Relaxed structures from a DFT study of C6H6 adsorbed on Rh(211)

They can include metastable forms and reference structures, such as a clean host or a free molecule. Learned potentials proposed many of the starting structures, and made any amorphous part.

A slab (C6H6Rh72), relaxed in rev-vdW-DF2 with the first 36 atoms held:
84
Lattice="10.4379 0 0 -2.0876 10.227 0 0 0 25" pbc="T T F"
Rh 9.394 0.852 6
Rh 7.307 2.557 6
Rh 5.219 4.261 6
Rh 3.131 5.966 6
Rh 1.044 7.67 6
Rh -1.044 9.375 6
Rh 3.479 0 6.778
Rh 1.392 1.704 6.778
Rh -0.696 3.409 6.778
Rh 7.654 5.114 6.778
Rh 5.567 6.818 6.778
Rh 3.479 8.523 6.778
Rh 5.915 0.852 7.556
Rh 3.827 2.557 7.556
Rh 1.74 4.261 7.556
Rh -0.348 5.966 7.556
Rh 8.002 7.67 7.556
Rh 5.915 9.375 7.556
Rh 0 0 8.334
Rh 8.35 1.704 8.334
Rh 6.263 3.409 8.334
Rh 4.175 5.114 8.334
Rh 2.088 6.818 8.334
Rh 0 8.523 8.334
Rh 2.436 0.852 9.112
Rh 0.348 2.557 9.112
Rh 8.698 4.261 9.112
Rh 6.611 5.966 9.112
Rh 4.523 7.67 9.112
Rh 2.436 9.375 9.112
Rh 6.959 0 9.89
Rh 4.871 1.704 9.89
Rh 2.783 3.409 9.89
Rh 0.696 5.114 9.89
Rh -1.392 6.818 9.89
Rh 6.959 8.523 9.89
Rh 9.388 0.844 10.656
Rh 7.3 2.544 10.658
Rh 5.207 4.248 10.658
Rh 3.122 5.954 10.664
Rh 1.033 7.656 10.659
Rh -1.055 9.366 10.658
Rh 1.358 1.696 11.432
Rh 9.74 3.374 11.432
Rh 7.645 5.085 11.399
Rh 5.553 6.801 11.387
Rh 3.465 8.505 11.387
Rh 1.365 10.212 11.399
Rh 5.908 0.855 12.176
Rh 3.811 2.569 12.187
Rh 1.736 4.256 12.198
Rh -0.333 5.952 12.187
Rh 8.006 7.664 12.176
Rh 5.915 9.374 12.175
Rh 8.339 1.694 13.028
Rh 6.248 3.41 13.036
Rh 4.173 5.121 13.039
Rh 2.095 6.818 13.039
Rh 0.004 8.509 13.036
Rh 8.342 10.214 13.028
Rh 2.453 0.811 13.675
Rh 8.654 4.27 13.675
Rh 6.592 5.961 13.693
Rh 4.514 7.66 13.689
Rh 2.435 9.355 13.693
Rh 0.306 2.506 13.904
Rh 4.872 1.636 14.403
Rh 8.979 6.805 14.403
Rh 6.915 8.482 14.415
Rh 4.84 10.176 14.415
Rh 2.79 3.359 14.47
Rh 0.646 5.111 14.47
C 0.8 1.987 16.028
C -0.302 2.89 16.029
H 0.611 0.915 16.127
H 9.122 2.494 16.128
C 2.141 2.479 16.335
C -0.083 4.301 16.336
C 2.361 3.874 16.563
C 1.242 4.791 16.564
H 2.876 1.75 16.687
H -0.941 4.878 16.69
H 3.301 4.207 17.01
H 1.385 5.778 17.009

A slab (C6H6Rh72), relaxed in rev-vdW-DF2 with the first 36 atoms held:
84
Lattice="10.4379 0 0 -2.0876 10.227 0 0 0 25" pbc="T T F"
Rh 9.394 0.852 6
Rh 7.307 2.557 6
Rh 5.219 4.261 6
Rh 3.131 5.966 6
Rh 1.044 7.67 6
Rh -1.044 9.375 6
Rh 3.479 0 6.778
Rh 1.392 1.704 6.778
Rh -0.696 3.409 6.778
Rh 7.654 5.114 6.778
Rh 5.567 6.818 6.778
Rh 3.479 8.523 6.778
Rh 5.915 0.852 7.556
Rh 3.827 2.557 7.556
Rh 1.74 4.261 7.556
Rh -0.348 5.966 7.556
Rh 8.002 7.67 7.556
Rh 5.915 9.375 7.556
Rh 0 0 8.334
Rh 8.35 1.704 8.334
Rh 6.263 3.409 8.334
Rh 4.175 5.114 8.334
Rh 2.088 6.818 8.334
Rh 0 8.523 8.334
Rh 2.436 0.852 9.112
Rh 0.348 2.557 9.112
Rh 8.698 4.261 9.112
Rh 6.611 5.966 9.112
Rh 4.523 7.67 9.112
Rh 2.436 9.375 9.112
Rh 6.959 0 9.89
Rh 4.871 1.704 9.89
Rh 2.783 3.409 9.89
Rh 0.696 5.114 9.89
Rh -1.392 6.818 9.89
Rh 6.959 8.523 9.89
Rh 7.294 2.542 10.647
Rh 5.215 4.257 10.643
Rh 3.12 5.951 10.647
Rh 9.384 0.835 10.666
Rh 1.029 7.657 10.667
Rh -1.056 9.361 10.694
Rh 1.369 1.673 11.398
Rh 9.724 3.387 11.389
Rh 7.634 5.092 11.398
Rh 5.55 6.793 11.398
Rh 3.461 8.5 11.389
Rh 1.365 10.198 11.398
Rh 5.912 0.846 12.166
Rh 3.818 2.545 12.167
Rh 1.734 4.257 12.166
Rh -0.36 5.983 12.191
Rh 8.007 7.677 12.186
Rh 5.934 9.367 12.191
Rh 8.345 1.706 13.02
Rh 6.254 3.391 13.024
Rh 4.159 5.101 13.024
Rh 2.09 6.814 13.02
Rh 10.415 0.015 13.242
Rh 0.018 8.502 13.243
Rh 2.439 0.855 13.725
Rh 0.335 2.59 13.686
Rh 8.675 4.227 13.692
Rh 6.564 5.909 13.689
Rh 4.495 7.641 13.692
Rh 2.47 9.368 13.685
Rh 4.863 1.688 14.412
Rh 2.769 3.398 14.411
Rh 0.67 5.064 14.403
Rh 8.971 6.698 14.443
Rh 6.856 8.429 14.445
Rh 4.827 10.193 14.403
C 1.74 -0.001 15.508
C 0.278 0.195 15.461
C 0.12 8.828 15.463
H -0.051 1.215 15.715
H 1.183 8.697 15.72
C -0.735 7.788 16.059
C 7.767 9.388 16.056
H 2.291 0.668 16.196
C 8.323 8.091 16.353
H -0.233 7.034 16.679
H 6.925 9.74 16.666
H 7.793 7.45 17.059

A slab (C6H6Rh72), relaxed in rev-vdW-DF2 with the first 36 atoms held:
84
Lattice="10.4379 0 0 -2.0876 10.227 0 0 0 25" pbc="T T F"
Rh 9.394 0.852 6
Rh 7.307 2.557 6
Rh 5.219 4.261 6
Rh 3.131 5.966 6
Rh 1.044 7.67 6
Rh -1.044 9.375 6
Rh 3.479 0 6.778
Rh 1.392 1.704 6.778
Rh -0.696 3.409 6.778
Rh 7.654 5.114 6.778
Rh 5.567 6.818 6.778
Rh 3.479 8.523 6.778
Rh 5.915 0.852 7.556
Rh 3.827 2.557 7.556
Rh 1.74 4.261 7.556
Rh -0.348 5.966 7.556
Rh 8.002 7.67 7.556
Rh 5.915 9.375 7.556
Rh 0 0 8.334
Rh 8.35 1.704 8.334
Rh 6.263 3.409 8.334
Rh 4.175 5.114 8.334
Rh 2.088 6.818 8.334
Rh 0 8.523 8.334
Rh 2.436 0.852 9.112
Rh 0.348 2.557 9.112
Rh 8.698 4.261 9.112
Rh 6.611 5.966 9.112
Rh 4.523 7.67 9.112
Rh 2.436 9.375 9.112
Rh 6.959 0 9.89
Rh 4.871 1.704 9.89
Rh 2.783 3.409 9.89
Rh 0.696 5.114 9.89
Rh -1.392 6.818 9.89
Rh 6.959 8.523 9.89
Rh 9.387 0.845 10.655
Rh 7.299 2.546 10.656
Rh 5.212 4.248 10.665
Rh 3.127 5.959 10.657
Rh 1.035 7.661 10.653
Rh -1.053 9.364 10.651
Rh 1.362 1.695 11.422
Rh 9.727 3.385 11.438
Rh 7.65 5.079 11.421
Rh 5.555 6.792 11.397
Rh 3.464 8.505 11.392
Rh 1.368 10.213 11.396
Rh 5.906 0.856 12.177
Rh 3.812 2.569 12.186
Rh 1.729 4.259 12.185
Rh -0.344 5.949 12.18
Rh 8.01 7.661 12.179
Rh 5.913 9.371 12.173
Rh 8.329 1.685 12.999
Rh 6.263 3.407 13.043
Rh 4.17 5.11 13.042
Rh 2.101 6.825 13.026
Rh 0.012 8.516 13.028
Rh 8.353 10.203 13.022
Rh 2.454 0.827 13.681
Rh 6.602 5.957 13.696
Rh 4.517 7.662 13.696
Rh 2.433 9.363 13.696
Rh 0.319 2.484 13.831
Rh 8.704 4.251 13.813
Rh 4.854 1.658 14.415
Rh 8.988 6.839 14.411
Rh 6.912 8.487 14.411
Rh 4.829 10.178 14.413
Rh 2.752 3.385 14.481
Rh 0.705 5.186 14.454
H 9.049 1.584 15.813
C 9.756 2.42 15.791
C 9.214 3.767 15.921
C 0.705 2.145 15.994
H 1.006 1.107 16.166
C 1.653 3.197 16.339
H 8.173 3.854 16.263
C -0.287 4.809 16.343
C 1.11 4.537 16.517
H -0.705 5.713 16.8
H 2.517 2.912 16.956
H 1.726 5.272 17.039

A slab (C6H6Rh72), relaxed in rev-vdW-DF2 with the first 36 atoms held:
84
Lattice="10.4379 0 0 -2.0876 10.227 0 0 0 25" pbc="T T F"
Rh 9.394 0.852 6
Rh 7.307 2.557 6
Rh 5.219 4.261 6
Rh 3.131 5.966 6
Rh 1.044 7.67 6
Rh -1.044 9.375 6
Rh 3.479 0 6.778
Rh 1.392 1.704 6.778
Rh -0.696 3.409 6.778
Rh 7.654 5.114 6.778
Rh 5.567 6.818 6.778
Rh 3.479 8.523 6.778
Rh 5.915 0.852 7.556
Rh 3.827 2.557 7.556
Rh 1.74 4.261 7.556
Rh -0.348 5.966 7.556
Rh 8.002 7.67 7.556
Rh 5.915 9.375 7.556
Rh 0 0 8.334
Rh 8.35 1.704 8.334
Rh 6.263 3.409 8.334
Rh 4.175 5.114 8.334
Rh 2.088 6.818 8.334
Rh 0 8.523 8.334
Rh 2.436 0.852 9.112
Rh 0.348 2.557 9.112
Rh 8.698 4.261 9.112
Rh 6.611 5.966 9.112
Rh 4.523 7.67 9.112
Rh 2.436 9.375 9.112
Rh 6.959 0 9.89
Rh 4.871 1.704 9.89
Rh 2.783 3.409 9.89
Rh 0.696 5.114 9.89
Rh -1.392 6.818 9.89
Rh 6.959 8.523 9.89
Rh 9.384 0.84 10.664
Rh 7.296 2.543 10.659
Rh 5.208 4.252 10.658
Rh 3.125 5.958 10.657
Rh 1.038 7.657 10.658
Rh -1.055 9.361 10.658
Rh 1.378 1.688 11.386
Rh 9.728 3.392 11.387
Rh 7.628 5.098 11.399
Rh 5.534 6.809 11.432
Rh 3.477 8.488 11.433
Rh 1.382 10.198 11.398
Rh 5.93 0.838 12.187
Rh 3.831 2.551 12.176
Rh 1.739 4.261 12.175
Rh -0.355 5.968 12.176
Rh 7.986 7.682 12.187
Rh 5.911 9.37 12.198
Rh -0.002 0.008 13.039
Rh 8.358 1.704 13.039
Rh 6.267 3.395 13.036
Rh 4.167 5.101 13.028
Rh 2.077 6.807 13.029
Rh -0.015 8.524 13.036
Rh 2.416 0.848 13.692
Rh 0.339 2.546 13.689
Rh 8.698 4.242 13.693
Rh 6.628 5.924 13.676
Rh 2.391 9.384 13.675
Rh 4.482 7.619 13.904
Rh 4.804 1.691 14.403
Rh 2.739 3.368 14.415
Rh 0.664 5.062 14.415
Rh 9.047 6.75 14.404
Rh 6.968 8.476 14.469
Rh 4.82 10.223 14.47
C 4.992 7.1 16.031
C 3.883 7.993 16.029
H 4.812 6.026 16.13
H 2.873 7.59 16.131
C 6.329 7.602 16.338
C 4.091 9.407 16.335
C 6.538 9 16.562
C 5.412 9.908 16.564
H 7.069 6.88 16.693
H 3.228 9.977 16.688
H 7.633 0.668 17.011
H 7.476 9.342 17.006

A slab (C6H6Rh72), relaxed in rev-vdW-DF2 with the first 36 atoms held:
84
Lattice="10.4379 0 0 -2.0876 10.227 0 0 0 25" pbc="T T F"
Rh 9.394 0.852 6
Rh 7.307 2.557 6
Rh 5.219 4.261 6
Rh 3.131 5.966 6
Rh 1.044 7.67 6
Rh -1.044 9.375 6
Rh 3.479 0 6.778
Rh 1.392 1.704 6.778
Rh -0.696 3.409 6.778
Rh 7.654 5.114 6.778
Rh 5.567 6.818 6.778
Rh 3.479 8.523 6.778
Rh 5.915 0.852 7.556
Rh 3.827 2.557 7.556
Rh 1.74 4.261 7.556
Rh -0.348 5.966 7.556
Rh 8.002 7.67 7.556
Rh 5.915 9.375 7.556
Rh 0 0 8.334
Rh 8.35 1.704 8.334
Rh 6.263 3.409 8.334
Rh 4.175 5.114 8.334
Rh 2.088 6.818 8.334
Rh 0 8.523 8.334
Rh 2.436 0.852 9.112
Rh 0.348 2.557 9.112
Rh 8.698 4.261 9.112
Rh 6.611 5.966 9.112
Rh 4.523 7.67 9.112
Rh 2.436 9.375 9.112
Rh 6.959 0 9.89
Rh 4.871 1.704 9.89
Rh 2.783 3.409 9.89
Rh 0.696 5.114 9.89
Rh -1.392 6.818 9.89
Rh 6.959 8.523 9.89
Rh 9.385 0.833 10.655
Rh 7.294 2.542 10.662
Rh 5.202 4.248 10.655
Rh 3.119 5.953 10.653
Rh 1.033 7.657 10.659
Rh -1.054 9.36 10.653
Rh 1.378 1.681 11.395
Rh 9.728 3.388 11.392
Rh 7.636 5.096 11.392
Rh 5.546 6.8 11.395
Rh 3.458 8.504 11.402
Rh 1.377 10.203 11.402
Rh 5.916 0.854 12.213
Rh 3.842 2.542 12.2
Rh 1.746 4.255 12.176
Rh -0.35 5.964 12.176
Rh 7.996 7.675 12.176
Rh 5.896 9.387 12.2
Rh 0.001 0.005 13.04
Rh 8.356 1.712 13.017
Rh 6.268 3.416 13.018
Rh 4.18 5.116 13.04
Rh 2.086 6.81 13.041
Rh -0.008 8.519 13.04
Rh 2.412 0.843 13.694
Rh 0.337 2.551 13.691
Rh 8.696 4.258 13.693
Rh 6.607 5.956 13.692
Rh 4.519 7.646 13.695
Rh 2.414 9.348 13.69
Rh 2.731 3.38 14.406
Rh 0.659 5.069 14.415
Rh 9.01 6.774 14.415
Rh 6.94 8.467 14.406
Rh 4.81 1.687 14.498
Rh 4.87 10.173 14.496
H 8.689 2.387 16.443
C 7.495 0.561 16.528
C 7.675 1.982 16.467
C 5.25 2.326 16.541
C 6.589 2.836 16.474
H 6.742 3.918 16.456
C 6.172 0.016 16.558
C 5.034 0.912 16.559
H 4.445 3.003 16.839
H 6.258 10.166 16.818
H 4.061 0.514 16.853
H 3.929 9.206 16.862
